Relaxed structures from a DFT study of a Si dangling bond (backed by three O) near the interface of SiO2 on the polar faces of 4H-SiC

They can include metastable forms and reference structures, such as a clean host or a free molecule. Learned potentials proposed many of the starting structures, and made any amorphous part.

A reaction's end (C91H10O63Si120), relaxed in r2SCAN:
284
Lattice="11.0972 0 0 -0.4268 11.089 0 -0.8096 0.6209 25.9901" pbc="T T T"
C 4.059 4.634 0.502
C 4.929 1.633 0.643
C 3.169 7.624 0.622
C 7.959 1.041 0.728
C 0.972 5.301 0.724
C 6.156 6.862 0.695
C 8.274 9.026 0.696
C 10.849 0.11 0.756
C 1.884 2.381 0.753
C 10.012 3.05 0.777
C 7.031 3.889 0.771
C 9.183 6.066 0.808
C 0.182 8.288 0.796
C 5.301 9.815 0.777
C 2.315 10.559 0.752
Si 3.623 2.897 1.229
Si 2.753 5.853 1.167
Si 6.594 2.174 1.341
Si 5.737 5.129 1.289
Si 7.852 7.32 1.346
Si 4.876 8.084 1.327
Si 1.894 8.817 1.337
Si 7.032 10.32 1.263
Si 1.457 0.66 1.373
Si 0.604 3.578 1.377
Si 8.736 4.316 1.383
Si -0.226 6.584 1.43
Si 9.981 9.498 1.37
Si 4.031 11.041 1.357
Si 9.631 1.364 1.487
C 2.75 5.843 3.122
C 6.593 2.15 3.229
C 3.618 2.898 3.158
C 5.727 5.111 3.19
C 7.874 7.318 3.229
C 4.877 8.071 3.212
C 1.904 8.805 3.226
C 7.033 10.311 3.185
C 4.033 11.035 3.236
C 1.467 0.668 3.254
C 9.6 1.387 3.323
C 0.617 3.608 3.256
C 8.734 4.356 3.256
C -0.223 6.571 3.283
C 9.999 9.52 3.253
Si 5.308 3.386 3.837
Si 2.339 4.125 3.816
Si 7.437 5.593 3.849
Si 4.448 6.34 3.819
Si 1.496 7.072 3.847
Si 6.59 8.571 3.831
Si 6.17 0.428 3.855
Si 3.183 1.178 3.851
Si 0.209 1.895 3.914
Si 8.297 2.632 3.884
Si 10.444 4.843 3.886
Si 9.581 7.804 3.883
Si 3.605 9.306 3.86
Si 0.617 10.026 3.875
Si 8.725 10.75 3.892
C 6.169 0.417 5.749
C 5.312 3.381 5.739
C 2.342 4.125 5.73
C 7.441 5.596 5.742
C 4.453 6.343 5.725
C 1.492 7.074 5.744
C 6.589 8.566 5.732
C 3.183 1.173 5.755
C 0.2 1.897 5.79
C 8.296 2.632 5.766
C 10.442 4.85 5.766
C 9.584 7.808 5.766
C 3.606 9.304 5.756
C 0.62 10.03 5.77
C 8.723 10.755 5.774
Si 1.48 0.669 6.4
Si 9.578 1.396 6.384
Si 6.585 2.138 6.375
Si 3.612 2.893 6.383
Si 0.639 3.629 6.379
Si 8.727 4.361 6.371
Si 5.729 5.111 6.359
Si 2.761 5.844 6.38
Si -0.217 6.579 6.37
Si 7.864 7.328 6.361
Si 4.884 8.067 6.369
Si 1.906 8.799 6.387
Si 10.009 9.532 6.396
Si 7.014 10.278 6.393
Si 4.036 11.027 6.387
C 8.73 4.36 8.249
C 5.726 5.114 8.243
C -0.213 6.584 8.247
C 7.861 7.335 8.238
C 1.478 0.673 8.291
C 9.576 1.394 8.257
C 6.581 2.13 8.259
C 3.613 2.888 8.284
C 0.643 3.631 8.258
C 2.758 5.844 8.279
C 4.886 8.066 8.265
C 1.906 8.799 8.279
C 10.01 9.538 8.281
C 7.014 10.282 8.286
C 4.034 11.023 8.285
Si 6.992 3.861 8.84
Si 9.161 6.117 8.83
Si 7.873 0.92 8.917
Si 4.882 1.655 8.939
Si 1.909 2.404 8.925
Si 10.038 3.11 8.853
Si 4.033 4.611 8.919
Si 1.052 5.349 8.912
Si 6.163 6.834 8.89
Si 3.188 7.569 8.918
Si 0.197 8.304 8.903
Si 8.296 9.049 8.905
Si 5.308 9.787 8.922
Si 2.331 10.526 8.917
Si -0.665 11.269 8.91
C 10.05 3.099 10.715
C 6.984 3.852 10.692
C 9.161 6.123 10.68
C 7.877 0.926 10.828
C 1.906 2.413 10.833
C 4.037 4.613 10.827
C 1.05 5.346 10.823
C 6.165 6.833 10.789
C 3.192 7.571 10.825
C 0.192 8.299 10.795
C 8.295 9.049 10.801
C 5.309 9.787 10.828
C 2.326 10.527 10.806
C -0.669 11.278 10.803
C 4.879 1.654 10.87
Si 8.731 4.358 11.111
Si 1.471 0.679 11.416
Si 5.77 5.096 11.396
Si -0.259 6.565 11.405
Si 7.88 7.303 11.396
Si 1.895 8.803 11.426
Si 10.012 9.546 11.404
Si 7.019 10.283 11.446
Si 9.586 1.429 11.458
Si 6.605 2.167 11.456
Si 3.6 2.905 11.504
Si 0.603 3.625 11.462
Si 2.763 5.847 11.461
Si 4.9 8.064 11.469
Si 4.02 11.001 11.483
C 8.737 4.343 12.835
C 1.475 0.681 13.274
C 5.813 5.084 13.278
C -0.287 6.538 13.309
C 7.899 7.275 13.295
C 1.877 8.8 13.301
C 10.015 9.563 13.275
C 7.019 10.283 13.336
C 9.583 1.457 13.438
C 6.618 2.18 13.39
C 0.564 3.63 13.418
C 2.781 5.862 13.368
C 4.918 8.058 13.413
C 4.018 10.984 13.406
C 3.581 2.924 13.468
Si 7.634 5.442 13.81
Si 8.354 2.883 13.893
Si 10.193 4.797 13.863
Si 4.552 6.302 13.931
Si 1.419 7.077 13.907
Si 9.594 7.819 13.86
Si 0.617 10.049 13.896
Si 8.728 10.782 13.939
Si 6.167 0.431 13.972
Si 3.162 1.151 13.97
Si 0.224 1.878 14.002
Si 5.346 3.415 13.97
Si 6.66 8.531 13.974
Si 3.555 9.219 14.041
Si 2.246 4.198 14.052
C 8.717 4.411 15.16
H 1.259 7.151 15.354
O 9.536 7.954 15.492
O 0.671 10.217 15.544
O 6.052 0.437 15.588
O 2.959 1.032 15.603
O 5.507 3.625 15.604
O 4.786 6.166 15.562
O 6.987 8.572 15.609
O 8.733 10.529 15.573
O 0.429 1.665 15.665
O 1.994 4.482 15.67
O 3.327 8.945 15.659
Si 8.485 9.018 16.143
Si 1.533 0.551 16.232
H 8.696 4.451 16.246
Si 5.183 4.916 16.528
H 10.396 1.746 17.103
Si 2.398 5.134 17.108
O 2.441 6.751 17.107
Si 3.08 8.247 17.119
Si 6.219 0.749 17.15
O 7.442 1.79 17.316
O 3.88 4.571 17.421
O 6.277 5.288 17.652
O 8.757 8.973 17.71
O 4.881 1.45 17.756
O 4.544 8.178 17.79
O 1.227 11.511 17.833
O 6.085 10.406 17.867
O 10.007 1.522 17.961
O 2.094 9.11 18.072
O 1.499 4.581 18.336
Si 8.6 2.157 18.385
O 8.729 3.779 18.509
Si 5.581 9.068 18.638
O 8.963 6.491 18.69
Si 8.395 7.994 18.941
Si 1.48 10.33 18.944
O 6.782 8.066 19.047
Si 4.561 2.218 19.153
Si 5.888 5.043 19.249
O 2.998 2.606 19.289
O 5.501 3.484 19.406
Si 8.712 5.085 19.471
O 0.064 10.02 19.648
Si 1.883 3.704 19.66
H 4.835 5.933 19.727
O 8.146 1.463 19.778
O 4.854 9.558 19.981
O 7.237 5.246 20.122
O 0.529 2.995 20.202
O 2.506 10.674 20.173
O 4.971 1.168 20.304
O 9.049 8.592 20.279
O 9.805 4.873 20.637
Si 4.059 10.767 20.675
Si 10.091 9.701 20.816
O 2.433 4.656 20.883
Si 8.661 1.173 21.277
Si -0.519 3.606 21.294
O 9.253 10.997 21.303
O 9.514 2.484 21.727
O 1.052 6.708 21.751
O -0.229 9.038 22.075
O 7.348 0.921 22.213
Si 1.648 5.256 22.176
O 4.518 10.662 22.227
H 6.707 4.052 22.308
O 0.405 4.227 22.496
H 6.161 3.683 22.648
Si 0.195 7.648 22.755
Si 5.619 11.519 23.07
O 9.966 6.805 23.2
O 2.527 5.518 23.51
O 5.211 1.565 23.833
O 1.142 7.923 24.045
O 8.845 4.465 24.096
O 4.098 3.699 24.223
O 9.765 2.032 24.312
O 5.076 5.99 24.311
O 3.937 8.184 24.265
O 6.677 8.245 24.275
O 2.389 10.119 24.331
O 8.706 10.376 24.327
O 6.157 10.652 24.31
O -0.004 11.234 24.328
O 2.613 1.586 24.364
Si 9.596 5.883 24.468
Si 3.674 5.178 24.607
Si 4.067 2.203 24.751
Si 5.32 7.513 24.817
Si 2.442 8.563 24.763
Si 7.315 9.669 24.833
Si 1.496 11.318 24.9
Si 9.63 11.626 24.882
Si 8.798 3.125 25.039
O 7.444 2.144 25.319
O -0.088 5.671 25.282
O 8.552 6.768 25.35
H 0.993 3.014 25.648
H 6.253 4.497 25.666
H -0.647 8.862 25.691
H 4.459 10.447 25.675

A reaction's end (C91H10O63Si120), relaxed in r2SCAN:
284
Lattice="11.0972 0 0 -0.4268 11.089 0 -0.8096 0.6209 25.9901" pbc="T T T"
C 4.058 4.635 0.5
C 4.929 1.634 0.64
C 3.167 7.625 0.621
C 7.957 1.041 0.73
C 0.968 5.301 0.721
C 6.156 6.862 0.697
C 8.273 9.027 0.696
C 10.847 0.112 0.755
C 1.883 2.382 0.752
C 10.01 3.051 0.777
C 7.03 3.89 0.771
C 9.179 6.066 0.811
C 0.18 8.289 0.795
C 5.3 9.815 0.776
C 2.314 10.56 0.75
Si 3.623 2.898 1.227
Si 2.75 5.853 1.163
Si 6.593 2.175 1.342
Si 5.735 5.129 1.289
Si 7.851 7.321 1.348
Si 4.874 8.085 1.327
Si 1.892 8.819 1.336
Si 7.03 10.321 1.263
Si 1.456 0.661 1.371
Si 0.602 3.579 1.375
Si 8.734 4.317 1.385
Si -0.228 6.585 1.429
Si 9.98 9.499 1.37
Si 4.03 11.042 1.355
Si 9.63 1.365 1.487
C 2.748 5.843 3.119
C 6.592 2.151 3.229
C 3.617 2.898 3.156
C 5.726 5.111 3.19
C 7.873 7.319 3.23
C 4.875 8.072 3.211
C 1.902 8.806 3.225
C 7.031 10.312 3.185
C 4.032 11.036 3.234
C 1.466 0.669 3.253
C 9.599 1.388 3.323
C 0.616 3.609 3.255
C 8.733 4.356 3.257
C -0.224 6.572 3.282
C 9.998 9.521 3.252
Si 5.307 3.387 3.837
Si 2.338 4.126 3.815
Si 7.436 5.594 3.85
Si 4.446 6.341 3.818
Si 1.494 7.072 3.845
Si 6.589 8.571 3.831
Si 6.168 0.429 3.855
Si 3.182 1.179 3.85
Si 0.208 1.896 3.914
Si 8.296 2.632 3.884
Si 10.443 4.844 3.886
Si 9.58 7.805 3.883
Si 3.604 9.307 3.859
Si 0.616 10.027 3.874
Si 8.724 10.751 3.892
C 6.168 0.418 5.749
C 5.311 3.381 5.739
C 2.341 4.126 5.729
C 7.44 5.597 5.742
C 4.452 6.344 5.724
C 1.492 7.074 5.743
C 6.588 8.566 5.732
C 3.182 1.174 5.754
C 0.199 1.898 5.789
C 8.295 2.632 5.766
C 10.441 4.85 5.765
C 9.583 7.808 5.766
C 3.605 9.305 5.755
C 0.62 10.031 5.769
C 8.722 10.756 5.774
Si 1.48 0.67 6.4
Si 9.577 1.397 6.384
Si 6.584 2.139 6.375
Si 3.611 2.894 6.383
Si 0.638 3.63 6.378
Si 8.726 4.362 6.37
Si 5.728 5.112 6.358
Si 2.761 5.845 6.379
Si -0.218 6.58 6.369
Si 7.863 7.329 6.361
Si 4.883 8.068 6.368
Si 1.906 8.799 6.386
Si 10.009 9.533 6.396
Si 7.013 10.279 6.392
Si 4.035 11.027 6.387
C 8.73 4.361 8.248
C 5.725 5.115 8.242
C -0.214 6.585 8.246
C 7.861 7.336 8.237
C 1.478 0.673 8.29
C 9.576 1.395 8.257
C 6.58 2.13 8.258
C 3.612 2.889 8.283
C 0.643 3.631 8.258
C 2.758 5.845 8.278
C 4.885 8.067 8.264
C 1.906 8.8 8.278
C 10.01 9.539 8.281
C 7.013 10.283 8.285
C 4.033 11.024 8.284
Si 6.992 3.862 8.839
Si 9.161 6.118 8.829
Si 7.873 0.921 8.916
Si 4.881 1.655 8.939
Si 1.909 2.405 8.925
Si 10.038 3.11 8.852
Si 4.032 4.612 8.918
Si 1.052 5.35 8.912
Si 6.163 6.835 8.89
Si 3.187 7.569 8.917
Si 0.197 8.305 8.903
Si 8.295 9.05 8.905
Si 5.308 9.787 8.922
Si 2.33 10.526 8.916
Si -0.665 11.27 8.909
C 10.05 3.099 10.715
C 6.984 3.853 10.691
C 9.161 6.124 10.679
C 7.877 0.927 10.828
C 1.906 2.413 10.832
C 4.037 4.614 10.826
C 1.05 5.347 10.823
C 6.165 6.834 10.788
C 3.192 7.572 10.825
C 0.192 8.3 10.795
C 8.295 9.05 10.801
C 5.309 9.788 10.827
C 2.325 10.528 10.806
C -0.669 11.279 10.802
C 4.879 1.655 10.868
Si 8.731 4.359 11.11
Si 1.471 0.679 11.416
Si 5.77 5.097 11.395
Si -0.259 6.566 11.404
Si 7.881 7.304 11.395
Si 1.895 8.803 11.425
Si 10.012 9.547 11.404
Si 7.019 10.284 11.446
Si 9.586 1.43 11.458
Si 6.605 2.168 11.454
Si 3.6 2.905 11.504
Si 0.603 3.626 11.462
Si 2.763 5.848 11.46
Si 4.901 8.065 11.469
Si 4.02 11.002 11.482
C 8.738 4.343 12.835
C 1.476 0.681 13.274
C 5.814 5.084 13.277
C -0.286 6.538 13.308
C 7.899 7.275 13.293
C 1.877 8.801 13.302
C 10.015 9.563 13.274
C 7.019 10.284 13.337
C 9.583 1.457 13.439
C 6.619 2.181 13.387
C 0.564 3.63 13.418
C 2.782 5.863 13.368
C 4.918 8.059 13.413
C 4.018 10.985 13.404
C 3.582 2.925 13.467
Si 7.635 5.443 13.809
Si 8.354 2.884 13.892
Si 10.194 4.798 13.863
Si 4.553 6.303 13.931
Si 1.42 7.077 13.907
Si 9.595 7.82 13.859
Si 0.617 10.05 13.896
Si 8.728 10.783 13.94
Si 6.166 0.434 13.968
Si 3.163 1.151 13.97
Si 0.225 1.878 14.003
Si 5.346 3.416 13.968
Si 6.661 8.531 13.974
Si 3.556 9.221 14.04
Si 2.247 4.199 14.051
C 8.717 4.412 15.16
H 1.26 7.151 15.354
O 9.538 7.954 15.49
O 0.673 10.218 15.544
O 6.045 0.453 15.584
O 2.96 1.033 15.603
O 5.508 3.624 15.602
O 4.792 6.167 15.562
O 6.989 8.569 15.608
O 8.733 10.528 15.574
O 0.43 1.664 15.666
O 1.995 4.484 15.67
O 3.331 8.948 15.659
Si 8.487 9.016 16.143
Si 1.534 0.551 16.233
H 8.696 4.452 16.246
Si 5.188 4.915 16.526
Si 6.227 0.749 17.146
H 10.397 1.745 17.104
Si 2.402 5.136 17.107
O 2.45 6.752 17.104
Si 3.083 8.25 17.119
O 7.443 1.799 17.311
O 3.883 4.571 17.418
O 6.285 5.283 17.649
O 8.766 8.964 17.709
O 4.888 1.426 17.778
O 4.544 8.19 17.797
O 6.119 10.399 17.833
O 1.229 11.509 17.834
O 10.006 1.518 17.96
O 2.088 9.106 18.07
O 1.5 4.589 18.334
Si 8.6 2.155 18.385
O 8.731 3.775 18.518
Si 5.599 9.079 18.624
O 8.96 6.482 18.696
Si 8.399 7.987 18.94
Si 1.482 10.328 18.945
O 6.786 8.065 19.042
Si 4.557 2.218 19.16
Si 5.891 5.04 19.245
O 2.995 2.611 19.276
O 5.503 3.482 19.401
Si 8.709 5.079 19.483
Si 1.881 3.707 19.656
H 4.836 5.928 19.712
O 0.067 10.023 19.652
O 8.142 1.453 19.773
O 4.892 9.612 19.958
O 7.233 5.236 20.132
O 0.526 2.996 20.194
O 2.514 10.664 20.17
O 4.948 1.194 20.339
O 9.054 8.584 20.278
O 9.804 4.87 20.646
Si 4.064 10.777 20.678
Si 10.092 9.696 20.817
O 2.429 4.654 20.883
H 3.578 7.403 21.16
Si 8.659 1.165 21.273
Si -0.519 3.599 21.293
O 9.246 10.987 21.303
O 9.515 2.474 21.721
O 1.026 6.689 21.753
H 3.951 7.605 21.769
O -0.229 9.034 22.077
O 7.345 0.929 22.21
Si 1.641 5.247 22.18
O 4.524 10.649 22.228
O 0.406 4.209 22.5
Si 0.187 7.641 22.757
Si 5.619 11.519 23.068
O 9.953 6.809 23.205
O 2.519 5.51 23.515
O 5.212 1.567 23.825
O 1.143 7.916 24.042
O 8.827 4.464 24.094
O 4.111 3.703 24.22
O 9.76 2.035 24.312
O 5.073 5.995 24.306
O 3.938 8.192 24.275
O 6.675 8.248 24.274
O 2.382 10.119 24.328
O 8.707 10.376 24.328
O 6.16 10.656 24.31
O -0.004 11.242 24.326
O 2.616 1.588 24.362
Si 9.582 5.882 24.469
Si 3.674 5.178 24.605
Si 4.072 2.206 24.745
Si 5.32 7.515 24.822
Si 2.438 8.564 24.763
Si 7.315 9.671 24.833
Si 1.495 11.323 24.898
Si 9.629 11.629 24.881
Si 8.793 3.125 25.04
O 7.439 2.145 25.32
O -0.1 5.668 25.28
O 8.54 6.765 25.352
H 0.992 3.015 25.646
H 6.251 4.498 25.667
H -0.65 8.863 25.69
H 4.458 10.447 25.674

A reaction's end (C91H10O63Si120), relaxed in HSE06:
284
Lattice="11.0972 0 0 -0.4268 11.089 0 -0.8096 0.6209 25.9901" pbc="T T T"
C 4.056 4.634 0.516
C 3.165 7.625 0.638
C 7.962 1.049 0.742
C 4.933 1.633 0.66
C 0.969 5.301 0.736
C 6.152 6.864 0.714
C 8.27 9.032 0.712
C 10.848 0.114 0.779
C 1.885 2.381 0.773
C 10.013 3.052 0.804
C 7.03 3.891 0.79
C 9.183 6.069 0.815
C 0.18 8.29 0.816
C 5.303 9.818 0.792
C 2.315 10.561 0.773
Si 3.625 2.898 1.245
Si 2.749 5.853 1.183
Si 5.733 5.13 1.303
Si 4.873 8.087 1.342
Si 7.032 10.328 1.281
Si 1.457 0.662 1.393
Si 6.595 2.176 1.362
Si 0.605 3.58 1.398
Si 8.735 4.321 1.401
Si -0.228 6.585 1.448
Si 7.851 7.322 1.357
Si 1.892 8.819 1.355
Si 9.979 9.5 1.388
Si 4.032 11.043 1.373
Si 9.631 1.366 1.51
C 2.749 5.843 3.132
C 6.592 2.152 3.245
C 3.619 2.898 3.17
C 5.725 5.112 3.202
C 7.874 7.32 3.239
C 4.875 8.073 3.224
C 1.903 8.806 3.24
C 7.032 10.314 3.198
C 4.033 11.036 3.25
C 1.467 0.668 3.27
C 9.6 1.388 3.342
C 0.618 3.609 3.273
C 8.734 4.358 3.271
C -0.223 6.572 3.298
C 9.997 9.522 3.267
Si 5.308 3.388 3.848
Si 2.34 4.126 3.827
Si 4.446 6.342 3.828
Si 6.59 8.572 3.839
Si 6.169 0.429 3.867
Si 3.183 1.179 3.863
Si 0.209 1.896 3.928
Si 8.297 2.634 3.896
Si 10.443 4.844 3.898
Si 7.435 5.595 3.858
Si 1.496 7.072 3.857
Si 9.579 7.804 3.893
Si 3.605 9.307 3.871
Si 0.617 10.026 3.886
Si 8.724 10.751 3.905
C 5.311 3.381 5.746
C 2.343 4.126 5.736
C 7.44 5.596 5.748
C 4.452 6.344 5.73
C 1.493 7.074 5.75
C 6.588 8.566 5.737
C 6.168 0.417 5.757
C 3.183 1.173 5.763
C 0.2 1.897 5.799
C 8.295 2.632 5.774
C 10.442 4.849 5.774
C 9.583 7.808 5.773
C 3.606 9.305 5.763
C 0.62 10.03 5.778
C 8.722 10.754 5.783
Si 1.481 0.669 6.405
Si 9.577 1.396 6.387
Si 6.584 2.138 6.379
Si 3.612 2.893 6.388
Si 0.64 3.629 6.382
Si 8.726 4.362 6.374
Si 5.728 5.112 6.361
Si 2.762 5.844 6.384
Si -0.217 6.579 6.372
Si 7.863 7.328 6.363
Si 4.883 8.068 6.371
Si 1.906 8.799 6.391
Si 10.009 9.532 6.401
Si 7.013 10.278 6.397
Si 4.036 11.027 6.392
C 8.73 4.359 8.249
C 5.725 5.114 8.242
C -0.212 6.584 8.246
C 7.861 7.335 8.236
C 1.479 0.672 8.292
C 9.576 1.392 8.257
C 6.58 2.128 8.259
C 3.613 2.887 8.285
C 0.645 3.63 8.258
C 2.759 5.843 8.279
C 4.886 8.066 8.264
C 1.907 8.799 8.279
C 10.011 9.537 8.282
C 7.013 10.282 8.286
C 4.034 11.023 8.286
Si 10.04 3.107 8.848
Si 6.99 3.859 8.834
Si 9.162 6.117 8.823
Si 7.873 0.92 8.915
Si 4.882 1.654 8.939
Si 1.909 2.403 8.924
Si 4.033 4.61 8.916
Si 1.052 5.348 8.91
Si 6.163 6.833 8.887
Si 3.188 7.568 8.915
Si 0.198 8.303 8.9
Si 8.296 9.048 8.902
Si 5.308 9.786 8.921
Si 2.331 10.525 8.915
Si -0.665 11.268 8.907
C 10.052 3.095 10.706
C 6.982 3.849 10.682
C 9.162 6.123 10.669
C 7.877 0.925 10.822
C 1.907 2.412 10.827
C 4.037 4.611 10.82
C 1.051 5.344 10.816
C 6.165 6.832 10.781
C 3.192 7.569 10.818
C 0.193 8.296 10.788
C 8.294 9.047 10.794
C 5.308 9.786 10.823
C 2.327 10.526 10.801
C -0.669 11.276 10.796
C 4.879 1.652 10.865
Si 8.732 4.356 11.087
Si 1.471 0.677 11.405
Si 6.605 2.166 11.447
Si 5.771 5.094 11.384
Si 2.764 5.845 11.45
Si -0.258 6.562 11.394
Si 7.881 7.301 11.384
Si 1.896 8.8 11.416
Si 10.013 9.544 11.392
Si 7.019 10.282 11.436
Si 9.586 1.427 11.451
Si 3.6 2.903 11.497
Si 0.603 3.623 11.454
Si 4.901 8.062 11.461
Si 4.021 11 11.478
C 8.739 4.339 12.81
C 1.475 0.679 13.26
C 5.817 5.082 13.262
C -0.286 6.532 13.292
C 7.9 7.269 13.277
C 1.877 8.797 13.289
C 10.016 9.559 13.259
C 7.019 10.281 13.323
C 9.582 1.454 13.425
C 6.62 2.179 13.376
C 0.563 3.627 13.406
C 2.783 5.86 13.352
C 4.919 8.056 13.4
C 4.019 10.981 13.399
C 3.581 2.923 13.457
Si 10.192 4.793 13.839
Si 7.637 5.437 13.785
Si 9.595 7.814 13.839
Si 8.355 2.882 13.868
Si 4.554 6.299 13.913
Si 1.42 7.072 13.89
Si 0.617 10.046 13.878
Si 8.728 10.776 13.923
Si 6.169 0.431 13.961
Si 3.16 1.148 13.957
Si 0.223 1.873 13.988
Si 5.347 3.416 13.953
Si 2.245 4.198 14.037
Si 6.664 8.527 13.954
Si 3.555 9.215 14.029
C 8.718 4.407 15.126
H 1.261 7.143 15.337
O 4.79 6.163 15.541
O 9.539 7.944 15.469
O 0.67 10.214 15.522
O 6.063 0.447 15.577
O 2.95 1.029 15.586
O 0.425 1.656 15.648
O 5.509 3.629 15.582
O 6.993 8.562 15.584
O 3.325 8.94 15.646
O 8.735 10.514 15.552
O 1.99 4.486 15.653
Si 8.489 9.004 16.117
Si 1.527 0.543 16.212
H 8.7 4.447 16.211
Si 5.182 4.915 16.506
Si 6.217 0.751 17.14
H 10.394 1.759 17.081
Si 2.398 5.138 17.087
O 2.441 6.752 17.082
Si 3.073 8.248 17.106
O 7.447 1.776 17.323
O 3.878 4.574 17.395
O 6.269 5.282 17.636
O 4.883 1.462 17.738
O 8.753 8.95 17.684
O 4.528 8.192 17.793
O 1.222 11.493 17.812
O 10.013 1.545 17.942
O 6.064 10.409 17.857
O 2.075 9.097 18.056
O 1.507 4.594 18.323
Si 8.606 2.159 18.38
O 8.718 3.781 18.496
Si 5.575 9.073 18.634
O 8.955 6.485 18.696
Si 8.39 7.99 18.925
Si 1.477 10.321 18.93
O 6.78 8.074 19.032
Si 4.552 2.222 19.134
Si 5.875 5.042 19.229
O 2.992 2.613 19.272
O 5.484 3.489 19.396
Si 8.698 5.077 19.467
Si 1.885 3.716 19.646
H 4.825 5.936 19.705
O 0.071 10.022 19.654
O 8.174 1.469 19.778
O 4.867 9.562 19.986
O 7.221 5.241 20.106
O 2.514 10.661 20.148
O 0.53 3.012 20.182
O 4.959 1.17 20.28
O 9.049 8.595 20.254
O 9.78 4.85 20.637
Si 4.06 10.771 20.663
Si 10.091 9.69 20.81
O 2.435 4.661 20.872
Si 8.674 1.165 21.277
Si -0.514 3.599 21.285
O 9.246 10.977 21.304
O 9.546 2.459 21.733
O 1.058 6.699 21.763
O -0.241 9.013 22.067
O 7.351 0.93 22.204
Si 1.656 5.247 22.173
O 4.518 10.687 22.215
H 6.682 4.145 22.304
O 0.413 4.22 22.48
H 6.157 3.756 22.658
Si 0.198 7.637 22.763
Si 5.624 11.529 23.064
O 9.978 6.792 23.224
O 2.533 5.494 23.511
O 5.22 1.567 23.843
O 1.149 7.924 24.047
O 8.845 4.464 24.131
O 4.112 3.699 24.249
O 9.755 2.033 24.339
O 5.067 5.997 24.331
O 3.933 8.191 24.287
O 6.672 8.248 24.305
O 6.164 10.653 24.296
O 2.624 1.583 24.386
O 2.378 10.12 24.353
O 8.709 10.379 24.359
O -0.003 11.251 24.354
Si 9.598 5.881 24.495
Si 3.673 5.175 24.62
Si 4.078 2.201 24.766
Si 5.313 7.518 24.839
Si 2.438 8.566 24.779
Si 7.311 9.677 24.849
Si 1.496 11.324 24.922
Si 9.629 11.63 24.908
Si 8.797 3.124 25.07
O -0.092 5.674 25.314
O 7.445 2.148 25.357
O 8.558 6.766 25.374
H 0.993 3.011 25.669
H 6.251 4.499 25.686
H -0.649 8.866 25.712
H 4.464 10.45 25.69
